Relaxed crystal structures

Na2LiCl3 (P-3m1), relaxed in r2SCAN:
{"group": "P-3m1", "cell": {"a": 3.843, "c": 9.497}, "sites": [["Na", "2d", "1/3", "2/3", 0.3254], ["Li", "1a", 0, 0, 0], ["Cl", "1b", 0, 0, 0.5], ["Cl", "2d", "1/3", "2/3", 0.85]]}
